Relaxed structures from a DFT study of Al(C2H5)Cp adsorbed on Al-terminated RuAl(100)

They can include metastable forms and reference structures, such as a clean host or a free molecule. Learned potentials proposed many of the starting structures, and made any amorphous part.

A slab (Al49C7H10Ru36), relaxed in rev-vdW-DF2 with the first 48 atoms held:
102
Lattice="10.7907 0 0 -4.1503 9.9606 0 0 0 27.5" pbc="T T F"
Al 0 0 6
Al 4.15 0.83 6
Al 8.3 1.66 6
Al 1.66 2.49 6
Al 5.81 3.32 6
Al -0.83 4.15 6
Al 3.32 4.98 6
Al 7.471 5.81 6
Al 0.83 6.64 6
Al 4.98 7.471 6
Al -1.66 8.3 6
Al 2.49 9.131 6
Ru 2.075 0.415 7.496
Ru 6.225 1.245 7.496
Ru -0.415 2.075 7.496
Ru 3.735 2.905 7.496
Ru 7.886 3.735 7.496
Ru 1.245 4.565 7.496
Ru 5.395 5.395 7.496
Ru -1.245 6.225 7.496
Ru 2.905 7.056 7.496
Ru 7.055 7.886 7.496
Ru 0.415 8.716 7.496
Ru 4.565 9.546 7.496
Al 0 0 8.993
Al 4.15 0.83 8.993
Al 8.3 1.66 8.993
Al 1.66 2.49 8.993
Al 5.81 3.32 8.993
Al -0.83 4.15 8.993
Al 3.32 4.98 8.993
Al 7.471 5.81 8.993
Al 0.83 6.64 8.993
Al 4.98 7.471 8.993
Al -1.66 8.3 8.993
Al 2.49 9.131 8.993
Ru 2.075 0.415 10.489
Ru 6.225 1.245 10.489
Ru -0.415 2.075 10.489
Ru 3.735 2.905 10.489
Ru 7.886 3.735 10.489
Ru 1.245 4.565 10.489
Ru 5.395 5.395 10.489
Ru -1.245 6.225 10.489
Ru 2.905 7.056 10.489
Ru 7.055 7.886 10.489
Ru 0.415 8.716 10.489
Ru 4.565 9.546 10.489
Al 0.013 0.003 11.977
Al 4.145 0.815 11.964
Al 8.297 1.675 11.975
Al 1.65 2.48 11.964
Al 5.814 3.338 11.967
Al -0.835 4.137 11.964
Al 3.318 5.013 11.987
Al 7.458 5.8 11.963
Al 0.862 6.651 11.987
Al 4.956 7.457 12.004
Al -1.644 8.311 11.966
Al 2.486 9.103 12.004
Ru 4.564 9.548 13.443
Ru 2.064 0.411 13.546
Ru 6.222 1.262 13.501
Ru -0.429 2.054 13.519
Ru 3.729 2.889 13.482
Ru 7.885 3.725 13.547
Ru 1.244 4.564 13.506
Ru 5.387 5.423 13.532
Ru -1.257 6.213 13.481
Ru 7.073 7.89 13.496
Ru 0.443 8.718 13.533
Ru 2.922 7.08 13.867
Al 4.153 0.826 14.782
Al 1.635 2.483 14.783
Al 5.802 3.331 14.773
Al -0.826 4.124 14.782
Al 3.341 4.864 14.797
Al 7.466 5.816 14.781
Al 0.716 6.615 14.797
Al -1.648 8.297 14.772
Al 8.302 1.615 14.89
Al 6.598 9.944 14.907
Al 5.154 7.592 14.958
Al 2.532 9.331 14.965
Al 3.074 7.282 16.385
C 8.084 0.786 17.017
C 4.783 8.424 17.006
C 3.431 9.295 17.019
C 5.91 9.485 16.967
C 9.467 0.781 17.248
H 7.439 1.578 17.409
H 6.866 9.224 17.436
H 10.046 1.683 17.463
H 2.241 5.255 17.704
H 4.895 7.854 17.945
C 2.378 6.317 17.984
H 2.858 9.138 17.954
H 1.349 6.699 18.138
H 4.168 5.965 19.2
C 3.165 6.408 19.298
H 3.302 7.452 19.625
H 2.658 5.877 20.12

A slab (Al49C7H10Ru36), relaxed in rev-vdW-DF2 with the first 48 atoms held:
102
Lattice="10.7907 0 0 -4.1503 9.9606 0 0 0 27.5" pbc="T T F"
Al 0 0 6
Al 4.15 0.83 6
Al 8.3 1.66 6
Al 1.66 2.49 6
Al 5.81 3.32 6
Al -0.83 4.15 6
Al 3.32 4.98 6
Al 7.471 5.81 6
Al 0.83 6.64 6
Al 4.98 7.471 6
Al -1.66 8.3 6
Al 2.49 9.131 6
Ru 2.075 0.415 7.496
Ru 6.225 1.245 7.496
Ru -0.415 2.075 7.496
Ru 3.735 2.905 7.496
Ru 7.886 3.735 7.496
Ru 1.245 4.565 7.496
Ru 5.395 5.395 7.496
Ru -1.245 6.225 7.496
Ru 2.905 7.056 7.496
Ru 7.055 7.886 7.496
Ru 0.415 8.716 7.496
Ru 4.565 9.546 7.496
Al 0 0 8.993
Al 4.15 0.83 8.993
Al 8.3 1.66 8.993
Al 1.66 2.49 8.993
Al 5.81 3.32 8.993
Al -0.83 4.15 8.993
Al 3.32 4.98 8.993
Al 7.471 5.81 8.993
Al 0.83 6.64 8.993
Al 4.98 7.471 8.993
Al -1.66 8.3 8.993
Al 2.49 9.131 8.993
Ru 2.075 0.415 10.489
Ru 6.225 1.245 10.489
Ru -0.415 2.075 10.489
Ru 3.735 2.905 10.489
Ru 7.886 3.735 10.489
Ru 1.245 4.565 10.489
Ru 5.395 5.395 10.489
Ru -1.245 6.225 10.489
Ru 2.905 7.056 10.489
Ru 7.055 7.886 10.489
Ru 0.415 8.716 10.489
Ru 4.565 9.546 10.489
Al 10.785 0.003 11.955
Al 4.16 0.83 11.963
Al 8.286 1.68 11.994
Al 1.653 2.495 11.954
Al 5.846 3.313 12.007
Al -0.853 4.156 11.993
Al 3.32 4.988 11.969
Al 7.491 5.781 12.007
Al 0.823 6.641 11.974
Al 4.974 7.47 11.967
Al -1.658 8.292 11.964
Al 2.487 9.136 11.974
Ru 5.402 5.393 13.445
Ru 2.073 0.416 13.496
Ru 6.218 1.265 13.546
Ru -0.419 2.078 13.501
Ru 3.722 2.908 13.487
Ru 1.283 4.576 13.513
Ru -1.267 6.226 13.545
Ru 2.919 7.046 13.535
Ru 7.047 7.895 13.496
Ru 0.407 8.721 13.511
Ru 4.57 9.509 13.512
Ru 7.868 3.745 13.882
Al 0.005 0.002 14.77
Al 4.138 0.843 14.785
Al 8.329 1.532 14.802
Al 1.664 2.486 14.767
Al -0.704 4.176 14.793
Al 0.835 6.647 14.78
Al -1.673 8.307 14.787
Al 2.485 9.123 14.781
Al 3.376 4.983 14.906
Al 4.996 7.416 14.887
Al 5.603 3.359 14.96
Al 7.362 5.977 14.968
Al 7.636 3.873 16.387
C 5.62 4.279 17.012
C 4.171 4.825 16.967
C 6.534 5.603 17.023
C 5.512 6.748 17.024
C 4.237 6.215 17.249
H 3.39 4.218 17.441
H 5.803 7.728 17.415
H -0.151 3.862 17.464
H 3.356 6.827 17.465
H 8.796 2.191 17.959
C 8.592 3.276 18.025
H 5.737 3.709 17.953
H 7.123 5.679 17.957
C -0.881 4.027 18.28
H -1.034 5.116 18.352
H 7.914 3.401 18.888
H -0.383 3.701 19.209

A slab (Al49C7H10Ru36), relaxed in rev-vdW-DF2 with the first 48 atoms held:
102
Lattice="10.7907 0 0 -4.1503 9.9606 0 0 0 27.5" pbc="T T F"
Al 0 0 6
Al 4.15 0.83 6
Al 8.3 1.66 6
Al 1.66 2.49 6
Al 5.81 3.32 6
Al -0.83 4.15 6
Al 3.32 4.98 6
Al 7.471 5.81 6
Al 0.83 6.64 6
Al 4.98 7.471 6
Al -1.66 8.3 6
Al 2.49 9.131 6
Ru 2.075 0.415 7.496
Ru 6.225 1.245 7.496
Ru -0.415 2.075 7.496
Ru 3.735 2.905 7.496
Ru 7.886 3.735 7.496
Ru 1.245 4.565 7.496
Ru 5.395 5.395 7.496
Ru -1.245 6.225 7.496
Ru 2.905 7.056 7.496
Ru 7.055 7.886 7.496
Ru 0.415 8.716 7.496
Ru 4.565 9.546 7.496
Al 0 0 8.993
Al 4.15 0.83 8.993
Al 8.3 1.66 8.993
Al 1.66 2.49 8.993
Al 5.81 3.32 8.993
Al -0.83 4.15 8.993
Al 3.32 4.98 8.993
Al 7.471 5.81 8.993
Al 0.83 6.64 8.993
Al 4.98 7.471 8.993
Al -1.66 8.3 8.993
Al 2.49 9.131 8.993
Ru 2.075 0.415 10.489
Ru 6.225 1.245 10.489
Ru -0.415 2.075 10.489
Ru 3.735 2.905 10.489
Ru 7.886 3.735 10.489
Ru 1.245 4.565 10.489
Ru 5.395 5.395 10.489
Ru -1.245 6.225 10.489
Ru 2.905 7.056 10.489
Ru 7.055 7.886 10.489
Ru 0.415 8.716 10.489
Ru 4.565 9.546 10.489
Al 4.179 0.84 12.005
Al 8.263 1.667 11.993
Al 1.688 2.493 11.952
Al 5.818 3.304 12.022
Al -0.848 4.155 11.959
Al 3.335 4.965 11.961
Al 7.466 5.804 11.977
Al 0.828 6.644 11.956
Al 4.998 7.46 11.971
Al -1.663 8.298 11.971
Al 2.462 9.167 12.003
Al 6.638 9.949 11.951
Ru 4.545 9.522 13.446
Ru 2.053 0.412 13.501
Ru -0.382 2.083 13.467
Ru 3.755 2.908 13.539
Ru 1.242 4.556 13.497
Ru 5.391 5.439 13.55
Ru -1.237 6.224 13.509
Ru 2.926 7.052 13.452
Ru 7.031 7.894 13.543
Ru 0.426 8.716 13.523
Ru 7.873 3.724 13.558
Ru 6.231 1.24 13.892
Al 10.741 0 14.772
Al 8.472 1.617 14.799
Al 1.676 2.496 14.781
Al -0.833 4.144 14.78
Al 3.3 5.013 14.767
Al 7.482 5.833 14.788
Al 0.86 6.634 14.752
Al -1.665 8.294 14.778
Al 4.023 0.783 14.862
Al 5.764 3.489 14.944
Al 4.948 7.518 15.036
Al 2.537 8.954 14.994
Al 6.258 1.426 16.419
H 5.794 4.346 16.98
C 4.448 8.146 16.986
C 2.996 8.744 16.976
C 5.821 3.284 17.302
H 2.254 8.071 17.437
C 5.265 9.303 17.41
H 6.357 9.262 17.521
H 3.658 3.116 17.564
C 7.207 0.166 17.684
C 8.678 0.445 17.734
H 4.595 7.28 17.665
H 6.744 3.263 17.918
H 9.11 1.378 18.108
C 4.575 3.026 18.169
H 4.573 2.01 18.601
H 6.765 0.211 18.7
H 4.498 3.736 19.008

A slab (Al49C7H10Ru36), relaxed in rev-vdW-DF2 with the first 48 atoms held:
102
Lattice="10.7907 0 0 -4.1503 9.9606 0 0 0 27.5" pbc="T T F"
Al 0 0 6
Al 4.15 0.83 6
Al 8.3 1.66 6
Al 1.66 2.49 6
Al 5.81 3.32 6
Al -0.83 4.15 6
Al 3.32 4.98 6
Al 7.471 5.81 6
Al 0.83 6.64 6
Al 4.98 7.471 6
Al -1.66 8.3 6
Al 2.49 9.131 6
Ru 2.075 0.415 7.496
Ru 6.225 1.245 7.496
Ru -0.415 2.075 7.496
Ru 3.735 2.905 7.496
Ru 7.886 3.735 7.496
Ru 1.245 4.565 7.496
Ru 5.395 5.395 7.496
Ru -1.245 6.225 7.496
Ru 2.905 7.056 7.496
Ru 7.055 7.886 7.496
Ru 0.415 8.716 7.496
Ru 4.565 9.546 7.496
Al 0 0 8.993
Al 4.15 0.83 8.993
Al 8.3 1.66 8.993
Al 1.66 2.49 8.993
Al 5.81 3.32 8.993
Al -0.83 4.15 8.993
Al 3.32 4.98 8.993
Al 7.471 5.81 8.993
Al 0.83 6.64 8.993
Al 4.98 7.471 8.993
Al -1.66 8.3 8.993
Al 2.49 9.131 8.993
Ru 2.075 0.415 10.489
Ru 6.225 1.245 10.489
Ru -0.415 2.075 10.489
Ru 3.735 2.905 10.489
Ru 7.886 3.735 10.489
Ru 1.245 4.565 10.489
Ru 5.395 5.395 10.489
Ru -1.245 6.225 10.489
Ru 2.905 7.056 10.489
Ru 7.055 7.886 10.489
Ru 0.415 8.716 10.489
Ru 4.565 9.546 10.489
Al 7.455 5.809 11.947
Al 4.153 0.815 11.953
Al 8.303 1.648 11.955
Al 1.662 2.498 11.957
Al 5.803 3.34 11.951
Al -0.823 4.15 11.951
Al 3.311 5.003 11.997
Al 0.859 6.641 11.995
Al 4.954 7.47 11.997
Al -1.652 8.305 11.952
Al 2.497 9.107 11.997
Al 6.638 9.956 11.954
Ru 2.083 0.42 13.513
Ru 6.221 1.274 13.495
Ru -0.411 2.074 13.491
Ru 3.741 2.884 13.506
Ru 7.88 3.727 13.504
Ru 1.256 4.585 13.543
Ru 5.37 5.428 13.521
Ru -1.266 6.216 13.484
Ru 7.057 7.888 13.499
Ru 0.439 8.692 13.531
Ru 4.561 9.519 13.533
Ru 2.921 7.064 14.169
Al 7.469 5.795 14.749
Al 0.006 0.013 14.762
Al 4.151 0.806 14.775
Al 8.32 1.653 14.77
Al 1.648 2.491 14.779
Al 5.816 3.356 14.769
Al -0.839 4.13 14.758
Al -1.67 8.306 14.75
Al 3.366 4.804 14.876
Al 0.622 6.596 14.884
Al 2.468 9.329 14.869
Al 5.166 7.507 14.977
Al 2.58 7.026 16.583
H -0.056 6.101 16.91
H 6.71 7.649 17.22
H -0.273 8.615 17.377
C 0.731 6.671 17.454
C 5.69 7.44 17.538
H 5.675 5.208 17.713
H 4.833 9.49 17.767
C 5.168 6.159 17.863
C 4.727 8.413 17.883
C 0.037 7.866 18.125
H 1.033 5.923 18.214
C 3.87 6.322 18.371
C 3.577 7.748 18.379
H -0.864 7.562 18.684
H 3.253 5.54 18.81
H 0.694 8.388 18.838
H 2.761 8.225 18.921

A slab (Al49C7H10Ru36), relaxed in rev-vdW-DF2 with the first 48 atoms held:
102
Lattice="10.7907 0 0 -4.1503 9.9606 0 0 0 27.5" pbc="T T F"
Al 0 0 6
Al 4.15 0.83 6
Al 8.3 1.66 6
Al 1.66 2.49 6
Al 5.81 3.32 6
Al -0.83 4.15 6
Al 3.32 4.98 6
Al 7.471 5.81 6
Al 0.83 6.64 6
Al 4.98 7.471 6
Al -1.66 8.3 6
Al 2.49 9.131 6
Ru 2.075 0.415 7.496
Ru 6.225 1.245 7.496
Ru -0.415 2.075 7.496
Ru 3.735 2.905 7.496
Ru 7.886 3.735 7.496
Ru 1.245 4.565 7.496
Ru 5.395 5.395 7.496
Ru -1.245 6.225 7.496
Ru 2.905 7.056 7.496
Ru 7.055 7.886 7.496
Ru 0.415 8.716 7.496
Ru 4.565 9.546 7.496
Al 0 0 8.993
Al 4.15 0.83 8.993
Al 8.3 1.66 8.993
Al 1.66 2.49 8.993
Al 5.81 3.32 8.993
Al -0.83 4.15 8.993
Al 3.32 4.98 8.993
Al 7.471 5.81 8.993
Al 0.83 6.64 8.993
Al 4.98 7.471 8.993
Al -1.66 8.3 8.993
Al 2.49 9.131 8.993
Ru 2.075 0.415 10.489
Ru 6.225 1.245 10.489
Ru -0.415 2.075 10.489
Ru 3.735 2.905 10.489
Ru 7.886 3.735 10.489
Ru 1.245 4.565 10.489
Ru 5.395 5.395 10.489
Ru -1.245 6.225 10.489
Ru 2.905 7.056 10.489
Ru 7.055 7.886 10.489
Ru 0.415 8.716 10.489
Ru 4.565 9.546 10.489
Al 6.645 9.946 11.948
Al 4.147 0.827 11.954
Al 8.298 1.667 11.951
Al 1.662 2.499 11.952
Al 5.817 3.325 11.957
Al -0.84 4.177 11.995
Al 3.305 4.977 11.953
Al 7.495 5.811 11.997
Al 0.805 6.638 11.997
Al 5.001 7.472 11.951
Al -1.65 8.276 11.997
Al 2.478 9.128 11.955
Ru 2.077 0.418 13.499
Ru 6.223 1.248 13.491
Ru -0.415 2.052 13.484
Ru 3.737 2.914 13.513
Ru 7.899 3.753 13.544
Ru 1.214 4.579 13.53
Ru 5.373 5.393 13.506
Ru 2.934 7.063 13.495
Ru 7.095 7.875 13.521
Ru 0.392 8.702 13.534
Ru 4.56 9.538 13.504
Ru -1.243 6.244 14.168
Al 1.67 2.483 14.749
Al 6.627 9.953 14.748
Al 4.16 0.84 14.762
Al 8.285 1.644 14.758
Al 5.816 3.309 14.779
Al 3.298 4.972 14.774
Al 5.011 7.49 14.769
Al 2.476 9.146 14.77
Al -0.791 3.942 14.883
Al 7.291 5.786 14.876
Al 1.023 6.696 14.87
Al -1.698 8.486 14.978
Al -1.146 5.914 16.581
H -0.997 3.125 16.925
H 2.036 0.016 17.221
H 1.416 3.859 17.353
C -0.76 4.074 17.457
C -1.942 8.949 17.538
H 6.773 8.124 17.684
C -2.949 7.996 17.847
H 0.276 8.896 17.797
C -0.69 8.405 17.898
C 0.617 3.892 18.114
H -1.556 4.081 18.228
C -2.333 6.845 18.358
C -0.898 7.09 18.387
H 0.678 2.96 18.7
H 0.872 4.717 18.796
H 7.949 5.98 18.781
H -0.167 6.506 18.944
